Relaxed surfaces of La2Te2O7 (Fd-3m)

Miller indices refer to the conventional cell with roughly a = 10.9 Å. A slab's termination, or an adsorbate's site, needn't be the most stable one. Unless it was free, the lattice is the bulk crystal's, which may come from another functional.

A (331) slab (20 La, 70 O and 20 Te atoms), relaxed in r2SCAN with the first 43 atoms held:
110
Lattice="7.7982 0 0 3.8991 16.9959 0 0 0 28.7436" pbc="T T F"
Te 3.899 5.367 12.021
Te 7.798 5.367 12.021
Te 5.849 13.865 12.021
La 9.748 13.865 12.021
O 1.95 4.406 12.248
O 4.176 12.587 12.606
O 7.522 12.587 12.606
O 5.849 1.722 12.88
O 1.95 1.342 12.97
O 3.623 9.903 13.239
O 8.075 9.903 13.239
La 0 0 13.286
La 3.899 0 13.286
O 3.623 7.093 13.333
O 8.075 7.093 13.333
Te 1.95 8.498 13.286
La 5.849 8.498 13.286
O 9.748 15.654 13.602
O 5.849 15.274 13.692
O 4.176 4.409 13.966
O 7.522 4.409 13.966
O 9.748 12.59 14.325
La 1.95 3.131 14.551
Te 5.849 3.131 14.551
Te 3.899 11.629 14.551
Te 7.798 11.629 14.551
O 5.849 10.668 14.778
O 4.176 1.852 15.136
O 7.522 1.852 15.136
O 1.95 7.984 15.41
O 5.849 7.603 15.5
La 3.899 6.262 15.816
La 7.798 6.262 15.816
Te 5.849 14.76 15.816
La 9.748 14.76 15.816
O 4.176 16.165 15.769
O 7.522 16.165 15.769
O 4.176 13.354 15.863
O 7.522 13.354 15.863
O 1.95 4.92 16.132
O 5.849 4.539 16.222
O 3.623 10.671 16.496
O 8.075 10.671 16.496
O 1.95 5.787 7.496
O 5.849 5.997 8.114
La 3.765 4.768 8.224
La 7.932 4.768 8.224
O 5.849 2.987 8.301
O 1.95 3.313 8.713
O 3.543 9.149 9.072
O 8.154 9.149 9.072
O 5.849 15.8 9.326
Te 1.95 8.089 9.388
La 5.849 7.576 9.625
Te 3.902 16.038 9.678
Te 7.795 16.038 9.678
Te 5.849 2.381 10.084
O 3.623 6.333 10.26
O 8.074 6.333 10.26
O 9.748 15.868 10.382
O 4.346 3.482 10.524
O 7.352 3.482 10.524
O 5.849 12.51 10.511
O 0.245 0.617 10.64
O 3.654 0.617 10.64
O 9.748 12.047 10.633
La 1.95 2.379 10.687
La 3.931 10.861 10.785
La 7.766 10.861 10.785
O 9.748 8.91 11.178
O 5.849 9.466 11.154
O 4.098 15.019 11.297
O 7.599 15.019 11.297
O 5.849 6.393 11.905
O 1.95 1.548 16.778
Te 3.88 0.769 17.019
Te 7.818 0.769 17.019
La 5.849 9.447 17.057
Te 9.748 9.509 17.09
O 9.748 16.625 17.326
O 3.697 8.136 17.771
O 8 8.136 17.771
O 9.748 13.832 18.024
O 3.865 5.588 18.071
O 7.832 5.588 18.071
O 4.358 2.943 18.235
O 7.34 2.943 18.235
Te 5.849 4.131 18.227
O 5.849 14.221 18.177
La 1.95 4.197 18.284
La 3.899 12.618 18.618
La 7.799 12.618 18.618
O 4.469 16.681 18.609
O 7.229 16.681 18.609
O 5.849 11.173 18.68
O 9.748 10.78 18.858
O 5.849 8.285 19.288
O 1.95 6.567 19.537
Te 3.868 7.209 19.465
Te 7.83 7.209 19.465
La 9.748 15.621 19.475
Te 5.849 15.532 19.6
O 3.955 14.521 20.008
O 7.742 14.521 20.008
O 3.412 8.858 20.435
O 8.285 8.858 20.435
La 5.849 10.196 20.692
O 3.727 11.434 20.69
O 7.97 11.434 20.69
Te 9.748 10.341 20.798

A (100) slab (8 La, 28 O and 8 Te atoms), relaxed in r2SCAN with the first 18 atoms held:
44
Lattice="7.7982 0 0 0 7.7982 0 0 0 26.6684" pbc="T T F"
O 1.95 3.899 11.565
O 1.95 0 11.956
O 4.176 2.226 11.956
O 7.522 2.226 11.956
O 4.176 5.572 11.956
O 7.522 5.572 11.956
O 5.849 0 12.347
La 1.95 1.95 13.334
Te 5.849 1.95 13.334
La 1.95 5.849 13.334
Te 5.849 5.849 13.334
O 5.849 3.899 14.322
O 4.176 1.673 14.713
O 7.522 1.673 14.713
O 1.95 3.899 14.713
O 4.176 6.125 14.713
O 7.522 6.125 14.713
O 1.95 0 15.104
O 0.401 5.288 7.488
O 3.498 5.288 7.488
Te 1.95 6.351 7.46
La 5.849 5.099 8.115
O 1.95 6.793 9.272
O 5.849 6.842 9.299
O 0.424 1.911 9.467
O 3.475 1.911 9.467
O 5.849 3.544 9.934
Te 0.114 3.456 10.472
Te 3.785 3.456 10.472
La 3.941 7.659 10.616
La 7.756 7.659 10.616
La 3.941 3.76 16.052
La 7.756 3.76 16.052
Te 0.114 7.355 16.197
Te 3.785 7.355 16.197
O 5.849 7.443 16.735
O 0.424 5.81 17.201
O 3.475 5.81 17.201
O 1.95 2.894 17.396
O 5.849 2.943 17.369
La 5.849 1.2 18.553
O 0.401 1.389 19.18
O 3.498 1.389 19.18
Te 1.95 2.452 19.208

A (331) slab (20 La, 70 O and 20 Te atoms), relaxed in r2SCAN with the first 43 atoms held:
110
Lattice="7.7982 0 0 3.8991 16.9959 0 0 0 28.2007" pbc="T T F"
Te 3.899 0.895 11.931
Te 7.798 0.895 11.931
La 5.849 9.392 11.931
Te 9.748 9.392 11.931
O 9.748 16.929 12.158
O 3.623 8.114 12.517
O 8.075 8.114 12.517
O 5.849 14.246 12.79
O 9.748 13.865 12.88
O 4.176 5.431 13.149
O 7.522 5.431 13.149
O 4.176 2.62 13.244
O 7.522 2.62 13.244
La 1.95 4.025 13.196
Te 5.849 4.025 13.196
La 3.899 12.523 13.196
La 7.798 12.523 13.196
O 5.849 11.181 13.513
O 9.748 10.801 13.602
O 4.176 16.932 13.876
O 7.522 16.932 13.876
O 5.849 8.117 14.235
Te 3.899 7.156 14.461
Te 7.798 7.156 14.461
Te 5.849 15.654 14.461
La 9.748 15.654 14.461
O 1.95 6.195 14.688
O 4.176 14.376 15.047
O 7.522 14.376 15.047
O 5.849 3.511 15.321
O 1.95 3.131 15.41
La 3.899 1.789 15.727
La 7.798 1.789 15.727
La 5.849 10.287 15.727
Te 9.748 10.287 15.727
O 3.623 11.692 15.679
O 8.075 11.692 15.679
O 3.623 8.882 15.774
O 8.075 8.882 15.774
O 5.849 0.447 16.043
O 1.95 0.067 16.132
O 4.176 6.198 16.406
O 7.522 6.198 16.406
O 1.95 1.281 7.971
Te 1.95 8.393 8.272
La 5.849 8.514 8.344
O 3.749 7.302 8.385
O 7.949 7.302 8.385
O 5.849 15.458 8.417
La 4.066 16.826 8.438
La 7.631 16.826 8.438
O 3.408 9.874 8.622
O 8.289 9.874 8.622
O 9.748 15.856 8.633
O 4.211 4.34 8.851
O 7.487 4.34 8.851
Te 5.849 3.343 9.179
La 1.95 3.005 9.431
Te 3.864 11.564 9.526
Te 7.833 11.564 9.526
O 9.748 12.145 9.535
O 5.849 10.488 9.714
O 4.17 1.685 10.009
O 7.528 1.685 10.009
O 1.95 7.952 10.185
O 5.849 7.568 10.387
La 3.89 6.171 10.487
La 7.807 6.171 10.487
Te 5.849 14.579 10.709
La 9.748 14.615 10.654
O 4.389 15.917 10.753
O 7.308 15.917 10.753
O 5.849 4.27 10.869
O 1.95 4.917 10.946
O 3.92 13.2 10.898
O 7.778 13.2 10.898
O 3.711 10.673 11.261
O 7.986 10.673 11.261
O 1.95 1.943 11.705
O 9.748 13.985 16.743
O 5.849 12.307 17.019
Te 3.918 13.286 16.955
Te 7.78 13.286 16.955
La 1.95 5.006 17.124
Te 5.849 5.28 17.286
O 9.748 9.887 17.832
O 5.849 9.547 17.94
O 4.342 1.56 18.144
O 7.355 1.56 18.144
O 1.95 6.927 18.349
La 3.863 8.158 18.279
La 7.834 8.158 18.279
La 9.748 16.657 18.268
O 4.061 4.396 18.424
O 7.636 4.396 18.424
O 3.556 12.035 18.41
O 8.142 12.035 18.41
O 5.849 6.698 18.546
O 1.95 2.921 18.603
O 4.223 15.799 18.944
O 7.474 15.799 18.944
La 5.849 11.38 19.347
Te 3.895 2.823 19.461
Te 7.802 2.823 19.461
Te 9.748 10.936 19.531
O 5.849 13.658 19.891
Te 5.849 15.525 19.882
O 5.849 2.858 20.006
O 3.52 9.822 19.952
O 8.177 9.822 19.952

A (111) slab (8 La, 28 O and 8 Te atoms), relaxed in r2SCAN with the first 19 atoms held:
44
Lattice="7.7982 0 0 -3.8991 6.7535 0 0 0 26.7827" pbc="T T F"
O 0.276 2.411 11.455
O 3.623 2.411 11.455
O 1.95 5.309 11.455
Te 1.95 1.126 12.025
La 5.849 1.126 12.025
Te 0 4.502 12.025
Te 3.899 4.502 12.025
O -1.95 3.696 12.595
O -3.623 6.594 12.595
O -0.276 6.594 12.595
O 1.95 1.445 14.187
O 0.276 4.343 14.187
O 3.623 4.343 14.187
O 5.849 1.126 14.413
La 0 0 15.209
La 3.899 0 15.209
La -1.95 3.377 15.209
Te 1.95 3.377 15.209
O -1.95 5.628 16.005
O -1.95 3.536 8.125
O -3.761 6.674 8.125
O -0.138 6.674 8.125
O 1.95 3.377 8.449
Te -1.95 5.628 8.786
La -0.032 2.233 8.859
La 3.931 2.233 8.859
La 1.95 5.665 8.859
O 5.849 1.126 9.793
O 1.95 0.588 10.14
O -0.466 4.771 10.14
O 4.365 4.771 10.14
O 0.003 2.253 16.394
O 3.896 2.253 16.394
O 1.95 5.625 16.394
O 4.037 0.08 17.91
O 7.66 0.08 17.91
O 5.849 3.217 17.91
O 1.95 1.676 18.349
Te 0.005 2.254 18.289
Te 3.895 2.254 18.289
O 0.477 4.227 18.349
O 3.422 4.227 18.349
La -1.95 5.628 18.255
Te 1.95 5.623 18.289

A (110) slab (12 La, 42 O and 12 Te atoms), relaxed in r2SCAN with the first 22 atoms held:
66
Lattice="7.7982 0 0 0 11.0284 0 0 0 25.6642" pbc="T T F"
O 4.176 4.136 11.719
O 7.522 4.136 11.719
O 0.276 6.893 11.719
O 3.623 6.893 11.719
La 1.95 2.757 11.996
Te 5.849 2.757 11.996
Te 1.95 8.271 11.996
La 5.849 8.271 11.996
O 4.176 1.379 12.272
O 7.522 1.379 12.272
O 0.276 9.65 12.272
O 3.623 9.65 12.272
Te 0 0 13.945
Te 3.899 0 13.945
O 1.95 0.988 13.945
O 5.849 3.745 13.945
O 1.95 4.136 13.945
La 0 5.514 13.945
La 3.899 5.514 13.945
O 5.849 6.893 13.945
O 1.95 7.284 13.945
O 5.849 10.041 13.945
O 3.933 1.593 7.919
O 7.765 1.593 7.919
O 0.034 9.436 7.919
O 3.866 9.436 7.919
Te 5.849 2.691 8.015
Te 1.95 8.338 8.015
La 1.95 2.792 8.15
La 5.849 8.236 8.15
O 4.443 4.144 8.502
O 7.254 4.144 8.502
O 0.544 6.884 8.502
O 3.355 6.884 8.502
La 0 0 9.634
La 3.899 0 9.634
O 5.849 1.832 9.743
O 1.95 9.196 9.743
O 1.95 4.452 9.895
Te 0 5.514 9.873
Te 3.899 5.514 9.873
O 5.849 6.576 9.895
O 1.95 1.406 10.043
O 5.849 9.623 10.043
O 4.359 1.462 15.792
O 7.338 1.462 15.792
O 0.46 9.566 15.792
O 3.439 9.566 15.792
La 1.95 2.649 15.857
La 5.849 8.38 15.857
Te 5.849 2.626 16.339
Te 1.95 8.402 16.339
O 0.275 4.176 16.523
O 3.624 4.176 16.523
O 4.174 6.852 16.523
O 7.523 6.852 16.523
O 1.95 1.241 17.721
O 5.849 9.788 17.721
La 0 0 17.817
La 3.899 0 17.817
O 5.849 5.016 17.757
Te 0 5.514 17.825
Te 3.899 5.514 17.825
O 1.95 6.012 17.757
O 5.849 1.643 18.014
O 1.95 9.385 18.014
